Relaxed structures from a DFT study of an O vacancy near the interface of amorphous ZrO2 on amorphous Al2O3

They can include metastable forms and reference structures, such as a clean host or a free molecule. Learned potentials proposed many of the starting structures, and made any amorphous part.

A periodic cell (Al104O315Zr80), relaxed in HSE06:
499
Lattice="11 11 0 -11 11 0 0 0 23.5601" pbc="T T T"
Al 3.272 7.132 0.094
Al 3.279 18.127 0.086
O 0.697 4.504 0.151
Zr 0.014 6.55 0.168
O 0.699 15.503 0.159
Zr 0.015 17.549 0.178
Zr 1.097 9.46 0.395
Zr -6.386 13.231 0.428
Zr 4.618 13.231 0.429
Zr 1.095 20.459 0.392
O -1.401 3.076 0.524
O -3.884 7.254 0.486
O 7.102 7.257 0.497
O -1.401 14.077 0.526
O 3.726 5.409 0.559
O -8.717 11.144 0.582
O 2.286 11.142 0.592
O 3.727 16.404 0.557
Zr -2.888 12.788 0.807
Zr 8.113 12.782 0.812
Zr -6.533 9.972 1.045
O -0.911 8.274 1.06
Zr -2.961 8.898 1.052
Zr 8.032 8.906 1.064
Zr 4.464 9.977 1.059
O -0.92 19.268 1.066
O 1.646 7.554 1.268
O 1.648 18.553 1.269
O -6.636 7.75 1.432
O 4.36 7.757 1.442
O -2.44 10.938 1.416
O 8.561 10.934 1.417
O -3.592 4.989 1.602
O -3.59 15.989 1.597
O 0.848 1.943 1.679
O -4.7 9.79 1.735
O 0.852 12.945 1.681
O 6.295 9.799 1.753
Zr -5.676 5.757 1.905
Zr 5.329 5.762 1.899
O -6.662 12.05 1.992
O 4.33 12.053 1.996
O -6.017 14.649 2.009
O 4.982 14.646 2.009
O -0.784 5.847 2.11
O -0.786 16.843 2.116
Zr -0.013 3.808 2.163
Zr -0.004 14.807 2.176
O 0.74 9.812 2.384
O 0.736 20.808 2.383
O -4.051 12.616 2.582
O 6.944 12.609 2.577
O -7.699 9.847 2.688
O 3.307 9.848 2.716
Zr -8.936 11.578 2.762
Zr 2.065 11.579 2.771
O 1.587 4.313 3.099
Zr -0.352 8.049 3.065
O -2.512 8.943 3.108
O 8.48 8.941 3.117
O 1.583 15.315 3.123
Zr -0.365 19.053 3.071
Zr 2.971 18.907 3.244
Zr 2.988 7.911 3.271
Zr -2.727 5.344 3.403
O 3.929 6.115 3.383
O -4.355 6.698 3.376
O 6.65 6.694 3.38
Zr -3.585 10.777 3.392
Zr 7.407 10.779 3.425
Zr -2.723 16.34 3.393
O 3.919 17.114 3.38
O -1.529 3.595 3.562
Zr -5.832 13.365 3.596
Zr 5.172 13.366 3.598
O -1.527 14.59 3.566
O 1.263 7.081 3.901
O 1.247 18.083 3.909
O -7.719 12.576 4.109
O 3.295 12.558 4.128
O -1.976 11.7 4.229
O 9.044 11.707 4.207
O -4.049 14.935 4.218
O 6.941 14.927 4.211
O -1.603 6.958 4.382
O -1.615 17.95 4.389
O -4.906 9.606 4.469
O 6.067 9.587 4.475
O -10.026 11.715 4.467
O 0.965 11.732 4.463
Zr 2.671 4.955 4.605
Zr 2.673 15.967 4.632
O -6.585 14.889 4.708
O 4.413 14.893 4.705
Zr -3.527 7.959 4.871
Zr 7.461 7.951 4.877
O -0.084 8.955 4.961
Zr -2.659 13.493 5.018
Zr 8.341 13.491 5.008
O -0.103 19.954 4.968
O -7.517 8.394 5.121
O 6.475 12.451 5.129
O 3.478 8.366 5.177
O -4.55 12.496 5.16
Zr -0.605 10.819 5.536
Zr 10.393 10.821 5.528
O 1.815 3.385 5.66
O -3.463 5.987 5.689
O -2.479 9.6 5.691
O 8.494 9.633 5.671
O 1.825 14.387 5.678
O -3.483 16.995 5.721
Zr -8.678 12.39 5.963
Zr 2.32 12.392 5.97
Zr -5.141 15.72 5.992
Zr 5.849 15.752 5.977
O 1.624 5.921 6.144
Zr -0.079 7.163 6.08
Zr -6.213 9.457 6.144
Zr -0.087 18.147 6.074
Zr 4.793 9.47 6.162
O 1.614 16.922 6.161
O -0.985 1.93 6.264
O -0.767 5.182 6.291
O -6.865 11.418 6.3
O -0.992 12.933 6.277
O -0.774 16.174 6.306
O 4.188 5.888 6.443
O 4.126 11.426 6.355
O 4.166 16.895 6.454
O -4.493 8.331 6.646
O -3.257 3.487 6.675
O 6.508 8.338 6.658
O -3.259 14.491 6.69
O -9.724 10.866 6.78
O 1.261 10.86 6.762
Zr 0.755 4.133 7.214
O -6.115 14.273 7.213
O 4.918 14.279 7.195
Zr 0.761 15.13 7.237
O 1.141 8.101 7.445
O 1.126 19.092 7.441
Zr -2.476 5.252 7.516
Zr -5.27 12.423 7.459
Zr 5.765 12.44 7.485
Zr -2.483 16.263 7.525
Zr 2.931 6.91 7.599
Zr -3.188 9.72 7.58
Zr 7.82 9.72 7.58
O -1.083 10.477 7.594
O 9.925 10.461 7.59
O -1.578 18.3 7.649
O -1.56 7.293 7.658
O -3.232 11.823 7.652
O 7.793 11.823 7.656
Zr 2.897 17.904 7.667
O 1.575 2.326 7.916
O -4.543 5.32 7.945
O -5.18 10.364 7.92
O 5.833 10.371 7.929
O 1.598 13.31 7.928
O -7.217 8.738 7.954
O 3.799 8.722 7.982
O -4.556 16.288 7.98
Zr -1.415 1.611 8.248
Zr -1.45 12.62 8.257
O -0.972 3.735 8.406
O -0.963 14.733 8.426
O 1.577 5.485 8.53
Zr 0.746 9.895 8.465
O 1.579 16.458 8.541
Zr 0.751 20.867 8.455
O -6.997 12.004 8.894
O 4.12 12.085 8.983
Zr -5.885 15.25 9.046
Zr 5.145 15.263 9.017
O -4.838 13.436 9.233
O 6.247 13.485 9.217
O 4.121 17.083 9.435
O 0.028 0.729 9.517
O -2.386 5.587 9.543
O 4.073 6.085 9.465
O 8.368 9.244 9.478
O -2.611 9.255 9.475
Zr -6.67 10.047 9.536
Zr 4.34 10.081 9.544
O -0.023 11.732 9.532
O -2.379 16.593 9.549
O 2.238 10.53 9.688
O 3.268 14.656 9.747
O 3.226 3.637 9.768
O -8.79 10.421 9.796
Zr -8.737 12.765 9.777
Zr 2.275 12.796 9.798
Zr -1.507 7.439 9.908
Zr -1.524 18.446 9.919
O 0.117 8.688 10.048
O 0.072 19.708 10.041
O -2.019 2.167 10.108
O -2.053 13.2 10.119
O -5.215 8.52 10.178
O 5.764 8.534 10.22
O 2.311 18.403 10.312
Zr 2.107 5.295 10.443
Zr 2.19 16.328 10.476
O 0.82 3.704 10.623
Zr -1.402 4.057 10.612
O 2.303 7.306 10.575
O 0.88 14.731 10.645
Zr -1.383 15.076 10.617
O -5.147 10.968 10.675
O 5.864 10.978 10.705
O -0.366 6.039 11.074
Zr -6.515 7.296 11.098
Zr 4.422 7.338 11.111
Zr -5.383 12.9 11.114
Zr 5.578 12.916 11.058
O -5.405 15.054 11.079
O 5.596 15.073 11.058
O -0.362 17.066 11.098
Zr -3.697 9.623 11.184
Zr 7.298 9.62 11.199
O -7.323 9.135 11.449
O 3.621 9.194 11.401
Zr -0.792 0.858 11.46
Zr -0.812 11.887 11.466
O -7.292 12.598 11.453
O 3.682 12.632 11.482
O -2.528 7.856 11.585
O -2.532 18.857 11.6
Zr 1.572 19.948 11.571
O 1.3 1.446 11.743
Zr 1.513 8.934 11.681
O 1.287 12.447 11.754
O -2.77 11.346 11.926
O 8.259 11.325 11.918
O -2.756 4.457 12.118
O -2.751 15.481 12.114
O -4.817 6.577 12.198
O 6.167 6.584 12.204
O -0.809 13.77 12.248
O 3.272 16.917 12.203
O -0.819 2.736 12.252
Al -4.47 4.843 12.269
O -0.071 10.154 12.297
Al -4.468 15.86 12.271
O -0.029 21.114 12.289
Al 0.883 3.182 12.361
Al 0.899 14.192 12.371
Al -0.245 6.284 12.854
Al -8.262 12.225 12.916
Al 2.722 12.219 12.932
O -4.534 13.102 12.936
O 6.454 13.088 12.886
Al -0.208 17.283 12.867
O 0.962 7.565 13.028
O 1.149 18.463 13.013
Al -3.433 7.352 13.11
Al -3.442 18.354 13.118
O 0.684 4.797 13.188
O -4.011 9.106 13.152
O 6.983 9.109 13.165
O 0.704 15.796 13.223
O -8.882 10.476 13.405
O 2.092 10.464 13.425
O 2.207 2.897 13.542
Al -2.893 12.346 13.514
Al 8.11 12.341 13.486
O 2.204 13.89 13.566
O -1.911 6.302 13.674
O -1.874 17.313 13.684
Al 2.949 6.472 13.754
O 4.226 11.64 13.837
O -6.761 11.658 13.84
O -1.18 11.778 13.848
O 9.827 11.756 13.838
Al 2.762 17.585 13.81
O -4.379 4.631 14.029
O -4.351 15.637 14.031
Al -2.595 4.558 14.127
O -7.441 8.19 14.136
O 3.579 8.186 14.143
Al -10.678 10.68 14.059
Al 0.298 10.691 14.072
Al -2.571 15.57 14.124
O -2.36 2.825 14.429
Al -7.419 10.02 14.436
Al 3.575 10.011 14.447
Al -5.374 12.53 14.413
Al 5.618 12.534 14.373
O -2.353 13.838 14.442
O 4.467 5.876 14.687
O -3.969 11.459 14.708
O 7.027 11.473 14.689
O 4.393 16.877 14.664
Al 1.527 4.085 14.832
Al -4.143 9.685 14.829
Al 6.865 9.703 14.834
O -4.218 7.339 14.9
O 6.801 7.342 14.909
Al 1.519 15.076 14.856
O 0.843 1.19 15.088
Al -0.788 2.123 15.077
O 0.839 12.193 15.102
Al -0.79 13.129 15.098
O 2.016 5.808 15.219
Al -6.087 7.546 15.187
Al 4.939 7.568 15.204
Al -5.531 15.618 15.32
Al 5.41 15.624 15.295
O 1.958 16.82 15.258
O -5.816 9.5 15.424
O 5.197 9.507 15.442
O -0.216 9.655 15.405
O -0.189 20.642 15.396
O -0.18 3.838 15.467
O 5.225 13.827 15.534
O -0.18 14.836 15.495
O -5.753 13.832 15.561
O -2.786 9.181 15.842
O 8.228 9.192 15.838
O -2.582 5.205 15.965
O -7.952 10.779 15.96
O 3.049 10.778 15.968
O -2.575 16.213 15.977
Al -2.806 7.314 16.088
Al -2.797 18.323 16.099
O 2.373 3.172 16.167
Al -8.825 12.323 16.229
Al 2.176 12.32 16.239
O 2.376 14.175 16.184
O -1.033 7.081 16.38
O -1.025 18.088 16.393
Al -1.688 10.419 16.549
Al 9.323 10.427 16.545
O -1.396 12.222 16.497
O 9.607 12.226 16.487
Al -0.775 5.182 16.601
Al -0.775 16.187 16.617
Al 0.046 8.457 16.68
Al 0.052 19.462 16.688
O -6.669 7.371 16.851
O 4.344 7.38 16.859
Al 2.245 6.236 16.964
Al 2.233 17.236 16.999
O -5.139 15.885 17.077
O 5.837 15.877 17.056
Al -6.663 10.308 17.179
Al 4.345 10.31 17.185
O 1.616 7.908 17.332
Al -5.507 13.422 17.333
Al 5.485 13.428 17.309
O 1.616 18.911 17.347
O -5.731 11.752 17.421
O 5.267 11.758 17.425
Al -3.374 4.656 17.502
O 0.703 5.491 17.52
O 7.231 13.851 17.524
Al -3.355 15.656 17.521
O -3.763 13.848 17.55
O 0.692 16.496 17.551
O -3.653 7.148 17.675
Al 8.486 12.655 17.745
O -3.642 18.162 17.687
O -0.655 9.699 17.818
O -2.985 10.972 17.826
O 8.02 10.974 17.823
Al -2.508 12.652 17.76
O -0.645 20.71 17.815
O -8.545 12.534 17.938
O 2.447 12.529 17.948
Al 2.515 3.377 17.957
Al -5.389 7.629 18.003
Al 5.62 7.638 18.016
Al 2.511 14.37 17.976
O -1.433 4.369 18.107
O 3.177 5.173 18.051
O -1.442 15.365 18.116
O 3.167 16.171 18.073
O -5.459 9.357 18.196
O 5.548 9.364 18.209
O -8.033 10.063 18.401
O 2.972 10.057 18.404
Al 4.879 4.985 18.629
O -6.618 14.166 18.586
O 4.38 14.163 18.581
Al 4.877 15.978 18.627
Al 2.123 8.64 18.875
Al -4.105 10.219 18.911
Al 6.905 10.223 18.917
Al 2.12 19.65 18.885
O 1.146 3.541 19.136
Al 0.126 5.041 19.208
O -3.408 5.102 19.244
O 1.137 14.537 19.15
Al 0.121 16.042 19.233
O -1.906 2.054 19.32
O -1.894 13.05 19.332
O -3.402 16.11 19.263
O -5.708 6.579 19.356
O 5.295 6.584 19.364
Al -0.324 10.366 19.428
Al -8.345 11.5 19.448
Al -0.325 21.375 19.429
Al -3.006 6.936 19.456
Al 2.657 11.491 19.455
Al -3 17.941 19.468
O -1.275 6.822 19.663
O -3.347 8.823 19.704
O 7.662 8.828 19.715
O -1.27 17.826 19.677
Al -2.211 3.829 19.773
O 0.661 8.966 19.835
O -10.168 11.632 19.754
O 0.835 11.619 19.765
Al -2.214 14.825 19.786
O 0.658 19.975 19.844
O 1.112 6.221 20.167
O 3.023 7.912 20.179
O 1.111 17.224 20.181
O 3.023 18.913 20.18
O -4.329 11.408 20.282
O 6.674 11.411 20.286
Al 0.97 2.31 20.396
Al 0.972 13.298 20.402
O 5.312 15.427 20.45
O -8.279 12.995 20.471
O 2.725 12.992 20.471
O -5.691 15.432 20.452
Al -0.006 7.53 20.602
O -1.575 10.778 20.573
O 9.427 10.787 20.577
Al -7.056 14.212 20.582
Al 3.948 14.209 20.585
Al -0.001 18.537 20.614
O -0.765 4.212 20.74
Al -2.77 12.269 20.717
Al 8.232 12.275 20.716
O -7.283 10.624 20.764
O 3.717 10.623 20.77
O -0.774 15.219 20.754
Al 2.672 6.303 21.019
Al 2.676 17.301 21.021
O -3.208 14.026 21.051
O 7.803 14.035 21.053
Al -5.309 6.07 21.175
Al 5.69 6.075 21.179
O -3.758 6.941 21.171
O -3.757 17.945 21.183
O 2.955 4.52 21.358
Al -3.778 8.677 21.41
Al 7.223 8.681 21.418
Al -7.063 8.872 21.393
Al 3.936 8.87 21.396
Al -5.76 11.273 21.446
O 2.959 15.518 21.359
Al 5.243 11.27 21.451
O -5.971 13.22 21.603
O 5.033 13.218 21.607
O -5.363 9.354 21.694
O 5.637 9.355 21.697
Al -4.658 14.456 21.847
Al 6.348 14.453 21.849
O -6.702 6.943 21.942
O 4.297 6.947 21.945
O 0.425 2.402 22.109
O 0.427 13.403 22.113
O 0.033 8.036 22.307
Al -1.503 10.623 22.322
Al 9.492 10.626 22.326
O 0.043 19.044 22.319
O -2.561 12.01 22.49
O 8.433 12.011 22.492
Al -0.684 3.842 22.558
O -4.644 5.061 22.594
O -2.629 9.293 22.597
O 8.371 9.293 22.605
Al -0.681 14.843 22.567
O -4.645 16.062 22.596
O 1.927 6.343 22.673
O 1.929 17.339 22.675
O -1.611 5.483 22.956
O -1.609 16.49 22.963
Al 2.466 4.543 23.126
O -7.903 8.921 23.059
O 3.096 8.924 23.063
O 0.029 10.935 23.084
Al 2.467 15.54 23.126
O 0.024 21.937 23.087
O -5.945 11.34 23.225
O 5.057 11.337 23.232
Al 1.242 1.534 23.506
O 2.743 2.773 23.454
Al -3.281 5.692 23.525
Al 1.246 12.534 23.511
O -4.45 13.687 23.507
O 6.553 13.688 23.51
O 2.745 13.769 23.453
Al -3.283 16.703 23.521

A periodic cell (Al104O315Zr80, charge -1, net moment 1 μB), relaxed in HSE06:
499
Lattice="11 11 0 -11 11 0 0 0 23.5601" pbc="T T T"
Al 3.271 7.134 0.092
Al 3.274 18.134 0.098
O 0.701 4.509 0.155
Zr 0.014 6.555 0.172
O 0.703 15.507 0.16
Zr 0.016 17.553 0.182
Zr 1.098 9.463 0.399
Zr -6.378 13.228 0.417
Zr 4.625 13.23 0.428
Zr 1.097 20.464 0.395
O -1.396 3.083 0.528
O -3.89 7.264 0.489
O 7.113 7.267 0.486
O -1.396 14.079 0.529
O 3.726 5.408 0.552
O -8.716 11.146 0.583
O 2.288 11.144 0.587
O 3.727 16.41 0.561
Zr -2.879 12.774 0.801
Zr 8.12 12.783 0.809
O -0.913 8.276 1.062
Zr -2.967 8.918 1.067
Zr 8.034 8.92 1.071
Zr -6.527 9.975 1.059
Zr 4.47 9.973 1.058
O -0.916 19.274 1.067
O 1.655 7.556 1.257
O 1.652 18.558 1.272
O -6.633 7.754 1.441
O 4.368 7.753 1.435
O -2.415 10.929 1.392
O 8.577 10.936 1.399
O -3.593 4.995 1.601
O -3.589 15.996 1.597
O 0.856 1.951 1.678
O 0.86 12.949 1.68
O -4.698 9.81 1.757
O 6.298 9.808 1.759
Zr -5.673 5.761 1.905
Zr 5.328 5.757 1.893
O -6.672 12.046 1.982
O 4.323 12.051 1.992
O -6.013 14.638 1.995
O 4.983 14.646 2.004
O -0.784 5.849 2.11
O -0.779 16.847 2.112
Zr -0.001 3.818 2.172
Zr 0.003 14.811 2.174
O 0.735 9.819 2.382
O 0.733 20.819 2.382
O -4.06 12.592 2.53
O 6.933 12.602 2.541
O -7.702 9.844 2.698
O 3.302 9.841 2.704
Zr -8.936 11.579 2.764
Zr 2.073 11.58 2.768
O 1.589 4.316 3.117
Zr -0.371 8.063 3.07
O -2.518 8.945 3.117
O 8.482 8.948 3.118
O 1.59 15.319 3.123
Zr -0.364 19.063 3.07
Zr 2.982 7.902 3.264
Zr 2.979 18.909 3.264
Zr -2.728 5.341 3.404
O 3.924 6.099 3.369
O -4.358 6.698 3.375
O 6.644 6.695 3.37
Zr 7.4 10.793 3.449
Zr -2.723 16.342 3.4
O 3.924 17.112 3.386
Zr -3.587 10.79 3.454
O -1.525 3.601 3.565
Zr -5.813 13.337 3.572
Zr 5.181 13.357 3.587
O -1.515 14.603 3.566
O 1.243 7.116 3.893
O 1.247 18.098 3.911
O -7.7 12.542 4.116
O 3.301 12.555 4.126
O -1.919 11.723 4.163
O 9.066 11.718 4.176
O -4.046 14.907 4.196
O 6.939 14.914 4.205
O -1.617 6.952 4.381
O -1.608 17.956 4.38
O -4.94 9.564 4.463
O 6.06 9.568 4.466
O -10.025 11.722 4.467
O 0.979 11.727 4.463
Zr 2.711 4.93 4.627
Zr 2.685 15.955 4.636
O -6.562 14.846 4.696
O 4.419 14.879 4.706
Zr -3.537 7.955 4.865
Zr 7.462 7.952 4.863
O -0.124 8.953 4.978
O -4.473 12.394 5.044
Zr -2.637 13.483 4.994
Zr 8.349 13.487 5
O -0.113 19.958 4.971
O 6.512 12.401 5.057
O -7.524 8.383 5.151
O 3.477 8.362 5.157
Zr -0.606 10.829 5.525
Zr 10.388 10.829 5.524
O -2.54 9.686 5.644
O 1.843 3.364 5.674
O -3.477 5.98 5.684
O 8.472 9.666 5.652
O 1.83 14.379 5.678
O -3.458 16.97 5.67
Zr -8.668 12.375 5.967
Zr 2.326 12.379 5.972
Zr -5.124 15.709 5.964
Zr 5.851 15.729 5.983
O 1.621 5.906 6.111
Zr -0.073 7.148 6.075
Zr -0.081 18.148 6.069
Zr -6.205 9.453 6.158
Zr 4.79 9.452 6.164
O 1.622 16.921 6.155
O -0.998 1.919 6.267
O -0.772 5.174 6.295
O -6.85 11.418 6.327
O 4.136 11.413 6.339
O -0.998 12.912 6.27
O -0.759 16.169 6.293
O 4.185 5.859 6.361
O 4.166 16.875 6.457
O 6.519 8.315 6.645
O -3.262 3.483 6.665
O -4.48 8.326 6.651
O -3.248 14.478 6.663
O -9.727 10.851 6.77
O 1.258 10.857 6.763
Zr 0.753 4.116 7.217
O -6.073 14.265 7.203
O 4.916 14.252 7.198
Zr 0.77 15.128 7.238
O 1.136 8.078 7.442
O 1.125 19.091 7.441
Zr -2.482 5.253 7.509
Zr -5.279 12.411 7.54
Zr 5.733 12.406 7.537
Zr -2.468 16.252 7.507
Zr 2.941 6.871 7.586
O -1.585 7.301 7.638
Zr -3.182 9.72 7.575
Zr 7.814 9.71 7.574
O -1.091 10.46 7.581
O 9.915 10.457 7.585
O -1.582 18.295 7.629
O -3.24 11.823 7.682
O 7.77 11.816 7.672
Zr 2.899 17.904 7.658
O 1.57 2.295 7.924
O -4.554 5.3 7.946
O -5.175 10.341 7.942
O 5.831 10.335 7.924
O 1.593 13.304 7.925
O -4.534 16.305 7.932
O -7.216 8.73 7.966
O 3.788 8.71 7.955
Zr -1.436 1.606 8.258
Zr -1.444 12.61 8.257
O -0.979 3.724 8.412
O -0.96 14.727 8.409
O 1.573 5.451 8.486
Zr 0.743 9.863 8.46
O 1.579 16.463 8.537
Zr 0.74 20.871 8.454
O -6.953 12.01 8.941
O 4.097 12.042 8.961
Zr 5.131 15.25 9.024
Zr -5.865 15.285 9.025
O -4.813 13.455 9.248
O 6.223 13.474 9.238
O 4.048 6.087 9.307
O 4.116 17.076 9.442
O -0.001 0.717 9.525
O -2.404 5.581 9.529
O 8.354 9.23 9.476
O -2.627 9.257 9.479
O -0.023 11.716 9.522
O -2.375 16.584 9.536
Zr -6.675 10.042 9.556
Zr 4.335 10.007 9.568
O 3.289 3.587 9.72
O 2.227 10.498 9.685
O 3.251 14.643 9.741
O -8.795 10.439 9.783
Zr -8.764 12.784 9.804
Zr 2.288 12.756 9.781
Zr -1.529 7.433 9.916
Zr -1.539 18.443 9.924
O 0.09 8.673 10.041
O 0.064 19.705 10.036
O -2.042 2.166 10.108
O -2.04 13.201 10.113
O -5.231 8.525 10.196
O 5.737 8.529 10.24
O 2.301 18.398 10.322
Zr 2.203 5.287 10.417
Zr 2.185 16.323 10.473
O 0.873 3.679 10.626
Zr -1.4 4.066 10.609
O 2.266 7.291 10.56
O 0.854 14.754 10.649
Zr -1.382 15.073 10.618
O -5.164 10.979 10.71
O 5.862 10.984 10.672
O -0.439 6.025 11.093
Zr -6.532 7.295 11.104
Zr -5.444 12.922 11.097
Zr 5.593 12.905 11.091
O -5.404 15.086 11.063
O 5.578 15.066 11.068
O -0.378 17.077 11.107
Zr 4.351 7.243 11.179
Zr -3.703 9.634 11.19
Zr 7.248 9.584 11.187
O 3.6 9.174 11.412
Zr -0.825 0.856 11.464
O -7.346 9.137 11.454
Zr -0.802 11.877 11.461
O -7.34 12.606 11.476
O 3.693 12.623 11.479
O -2.557 7.86 11.588
O -2.547 18.844 11.604
Zr 1.551 19.945 11.576
Zr 1.514 8.896 11.683
O 1.298 12.456 11.735
O 1.264 1.43 11.771
O -2.763 11.345 11.923
O 8.232 11.322 11.929
O -2.775 4.455 12.114
O -2.744 15.475 12.122
O -0.836 2.744 12.235
O -4.84 6.574 12.207
O 6.164 6.569 12.232
O 3.259 16.912 12.21
Al -4.486 4.841 12.273
O -0.061 10.167 12.292
O -0.808 13.758 12.252
Al -4.462 15.854 12.276
O -0.049 21.101 12.294
Al 0.867 3.195 12.362
Al 0.896 14.191 12.366
Al -0.28 6.282 12.862
Al -8.299 12.228 12.938
Al 2.723 12.216 12.927
O -4.557 13.104 12.911
O 6.451 13.096 12.915
Al -0.219 17.282 12.872
O 0.87 7.595 13.044
O 1.139 18.463 13.021
Al -3.456 7.355 13.112
Al -3.456 18.352 13.131
O 0.626 4.789 13.221
O -4.031 9.109 13.158
O 6.974 9.107 13.176
O 0.694 15.793 13.228
O -8.897 10.467 13.413
O 2.087 10.486 13.445
O 2.19 2.911 13.545
Al -2.901 12.349 13.499
Al 8.103 12.337 13.494
O 2.197 13.886 13.566
O -1.951 6.306 13.685
O -1.881 17.313 13.696
Al 2.962 6.511 13.774
O 4.232 11.639 13.838
O 9.824 11.762 13.84
Al 2.75 17.585 13.814
O -6.787 11.669 13.854
O -1.192 11.772 13.856
O -4.394 4.627 14.034
O -4.353 15.632 14.038
Al -2.61 4.558 14.124
O -7.447 8.189 14.142
Al 0.294 10.691 14.071
Al -2.573 15.57 14.13
Al 0.31 21.677 14.056
O 3.534 8.219 14.255
O -2.361 2.829 14.432
Al -7.432 10.021 14.441
Al -5.388 12.543 14.399
Al 5.616 12.53 14.395
O -2.364 13.835 14.439
Al 3.56 10.028 14.472
O 4.472 5.901 14.723
O -3.986 11.47 14.695
O 7.028 11.473 14.707
O 4.378 16.874 14.676
Al 1.511 4.099 14.832
Al -4.155 9.697 14.83
Al 6.866 9.7 14.845
O -4.237 7.338 14.907
O 6.795 7.355 14.932
Al 1.505 15.077 14.854
O 0.842 1.19 15.084
Al -0.79 2.127 15.081
O 0.826 12.2 15.114
Al -0.802 13.126 15.096
O 2.012 5.814 15.226
Al -6.096 7.545 15.191
Al 4.927 7.59 15.249
Al -5.532 15.63 15.328
Al 5.399 15.622 15.304
O 1.943 16.823 15.261
O -5.827 9.508 15.43
O -0.222 9.661 15.411
O -0.195 20.645 15.401
O -0.183 3.83 15.497
O 5.206 9.526 15.482
O -0.194 14.837 15.496
O -5.756 13.842 15.559
O 5.217 13.825 15.552
O -2.795 9.184 15.837
O 8.23 9.196 15.851
O -2.59 5.205 15.97
O -7.966 10.774 15.968
O 3.06 10.812 15.986
O -2.581 16.213 15.986
Al -2.813 7.312 16.08
Al -2.801 18.329 16.112
O 2.368 3.175 16.167
Al -8.829 12.326 16.23
Al 2.165 12.336 16.246
O 2.365 14.188 16.189
O -1.039 7.083 16.38
O -1.029 18.089 16.401
Al -1.689 10.418 16.544
O -1.406 12.222 16.498
O 9.607 12.229 16.49
Al -0.781 5.183 16.607
Al 9.323 10.431 16.552
Al -0.78 16.187 16.621
Al 0.042 8.457 16.678
Al 0.049 19.465 16.691
O -6.672 7.377 16.857
O 4.345 7.391 16.903
Al 2.237 6.239 16.968
Al 2.224 17.237 17
O -5.139 15.884 17.087
O 5.831 15.878 17.064
Al -6.665 10.309 17.176
Al 4.357 10.319 17.195
O 1.612 7.913 17.333
Al -5.513 13.428 17.33
Al 5.485 13.434 17.327
O 1.613 18.912 17.35
O -5.743 11.758 17.418
Al -3.378 4.663 17.507
O 0.696 5.499 17.527
O 5.276 11.765 17.459
O 7.232 13.856 17.535
Al -3.358 15.653 17.529
O -3.768 13.847 17.557
O 0.687 16.497 17.557
O -3.653 7.149 17.674
O -3.641 18.168 17.703
O -0.661 9.697 17.82
O -2.991 10.969 17.825
O 8.026 10.978 17.834
Al -2.515 12.648 17.761
Al 8.489 12.661 17.751
O -0.643 20.713 17.82
O -8.552 12.536 17.94
Al 2.508 3.38 17.957
Al -5.388 7.633 18.005
Al 5.626 7.648 18.046
O 2.44 12.542 17.955
Al 2.505 14.381 17.981
O -1.438 4.374 18.114
O 3.171 5.176 18.056
O -1.443 15.361 18.12
O 3.163 16.178 18.076
O -5.459 9.36 18.196
O 5.55 9.373 18.237
O -8.032 10.064 18.405
O 2.972 10.063 18.405
Al 4.873 4.989 18.631
O -6.624 14.17 18.587
O 4.374 14.171 18.591
Al 4.872 15.985 18.634
Al 2.127 8.643 18.873
Al -4.104 10.214 18.915
Al 6.914 10.228 18.931
Al 2.121 19.651 18.887
O 1.141 3.544 19.138
Al 0.123 5.047 19.214
O -3.411 5.109 19.249
O 1.135 14.544 19.158
Al 0.115 16.048 19.24
O -1.897 2.059 19.323
O -1.889 13.044 19.33
O -3.398 16.111 19.269
O -5.709 6.585 19.36
O 5.297 6.581 19.379
Al -0.323 10.366 19.428
Al -8.345 11.502 19.449
Al -0.324 21.377 19.434
Al -3.004 6.939 19.457
Al 2.658 11.496 19.456
Al -2.993 17.939 19.477
O -1.273 6.825 19.667
O -3.347 8.819 19.706
O 7.671 8.829 19.725
O -1.262 17.82 19.68
Al -2.211 3.835 19.776
O 0.665 8.968 19.835
O -10.167 11.632 19.757
O 0.834 11.622 19.766
Al -2.213 14.82 19.786
O 0.659 19.976 19.846
O 1.114 6.226 20.167
O 3.027 7.916 20.178
O 1.114 17.226 20.186
O 3.022 18.916 20.184
O -4.328 11.406 20.28
O 6.68 11.416 20.294
Al 0.97 2.312 20.397
Al 0.971 13.3 20.405
O -8.279 12.997 20.47
O 2.723 12.994 20.477
O -5.687 15.428 20.455
O 5.31 15.433 20.453
Al -0.002 7.535 20.605
O -1.574 10.77 20.573
O 9.429 10.79 20.579
Al -7.054 14.212 20.58
Al 3.946 14.211 20.588
Al 0.002 18.539 20.619
O -0.768 4.22 20.746
Al -2.767 12.263 20.713
Al 8.237 12.281 20.718
O -7.285 10.626 20.767
O 3.721 10.627 20.771
O -0.777 15.217 20.758
Al 2.676 6.306 21.017
O -3.211 14.02 21.041
O 7.798 14.039 21.047
Al 2.678 17.305 21.027
Al -5.308 6.074 21.18
Al 5.693 6.072 21.184
O -3.756 6.94 21.174
O -3.753 17.944 21.187
O 2.957 4.522 21.352
Al -3.775 8.675 21.416
Al 7.227 8.678 21.427
Al -7.064 8.873 21.398
Al 3.939 8.872 21.396
Al -5.758 11.27 21.445
O 2.959 15.521 21.363
Al 5.246 11.272 21.452
O -5.972 13.216 21.601
O 5.034 13.221 21.606
O -5.362 9.352 21.687
O 5.64 9.355 21.696
Al -4.655 14.454 21.844
Al 6.348 14.458 21.85
O -6.701 6.946 21.945
O 4.299 6.947 21.945
O 0.427 2.409 22.11
O 0.43 13.407 22.116
O 0.034 8.042 22.308
Al -1.502 10.618 22.326
Al 9.494 10.632 22.331
O 0.044 19.048 22.321
O -2.556 12.009 22.481
O 8.442 12.022 22.487
Al -0.683 3.848 22.565
O -4.645 5.065 22.597
O -2.63 9.291 22.6
O 8.375 9.299 22.607
Al -0.679 14.845 22.572
O -4.641 16.061 22.598
O 1.927 6.343 22.667
O 1.93 17.344 22.679
O -1.611 5.49 22.959
O -1.605 16.492 22.963
Al 2.467 4.544 23.121
O -7.9 8.924 23.063
O 3.1 8.926 23.06
O 0.035 10.937 23.076
Al 2.471 15.543 23.13
O 0.032 21.942 23.081
O -5.939 11.332 23.224
O 5.063 11.337 23.231
O 2.748 2.773 23.446
Al 1.246 1.538 23.507
Al -3.282 5.706 23.526
Al 1.25 12.535 23.51
O -4.443 13.682 23.496
O 6.557 13.69 23.503
O 2.752 13.773 23.453
Al -3.279 16.708 23.523
